Relaxed crystal structures

SnAs (C2/m), relaxed in r2SCAN:
{"group": "C2/m", "cell": {"a": 17.019, "b": 4.07, "c": 10.235, "beta": 100.19}, "sites": [["Sn", "4i", 0.0724, 0, 0.0952], ["Sn", "4i", 0.7517, 0, 0.2822], ["Sn", "4i", 0.626, 0, 0.4324], ["As", "4i", 0.6627, 0, 0.0427], ["As", "4i", 0.0329, 0, 0.3373], ["As", "4i", 0.353, 0, 0.3048]]}

Sn3As4 (I-42m), relaxed in r2SCAN+rVV10:
{"group": "I-42m", "cell": {"a": 5.771, "c": 11.572}, "sites": [["Sn", "2b", 0, 0, 0.5], ["Sn", "4d", 0, 0.5, 0.25], ["As", "8i", 0.2129, 0.2129, 0.1073]]}

Sn3As3P (I213), relaxed in r2SCAN+rVV10:
{"group": "I2_13", "cell": {"a": 11.453}, "sites": [["Sn", "12b", 0.2458, 0, 0.25], ["Sn", "12b", 0.7491, 0, 0.25], ["P", "8a", 0.1111, 0.1111, 0.1111], ["As", "24c", 0.1078, 0.8952, 0.8942]]}

Zn2Sn5As8 (P-42m), relaxed in r2SCAN+rVV10:
{"group": "P-42m", "cell": {"a": 5.824, "c": 11.58}, "sites": [["Zn", "1a", 0, 0, 0], ["Zn", "1d", 0.5, 0.5, 0], ["Sn", "4m", 0, 0.5, 0.2525], ["Sn", "1b", 0.5, 0.5, 0.5], ["As", "4n", 0.2502, 0.2502, 0.1134], ["As", "4n", 0.2149, 0.2149, 0.6062]]}

Sn6As7P (C2), relaxed in r2SCAN+rVV10:
{"group": "I2", "cell": {"a": 11.505, "b": 11.504, "c": 11.503, "beta": 89.69}, "sites": [["Sn", "2a", 0, 0.246, 0], ["Sn", "2a", 0, 0.7493, 0], ["Sn", "2b", 0.5, 0.2501, 0], ["Sn", "2b", 0.5, 0.75, 0], ["Sn", "4c", 0.2509, 0.2501, 0.2505], ["Sn", "4c", 0.247, 0.2475, 0.7522], ["Sn", "4c", 0.998, 0.0007, 0.2481], ["Sn", "4c", 0.0003, 0.4986, 0.2501], ["P", "4c", 0.1366, 0.1109, 0.8885], ["As", "4c", 0.3565, 0.1058, 0.1067], ["As", "4c", 0.3558, 0.8921, 0.8931], ["As", "4c", 0.1432, 0.8939, 0.1052], ["As", "4c", 0.3579, 0.6058, 0.1077], ["As", "4c", 0.3549, 0.3927, 0.8934], ["As", "4c", 0.1438, 0.6052, 0.8921], ["As", "4c", 0.1435, 0.3911, 0.1054]]}
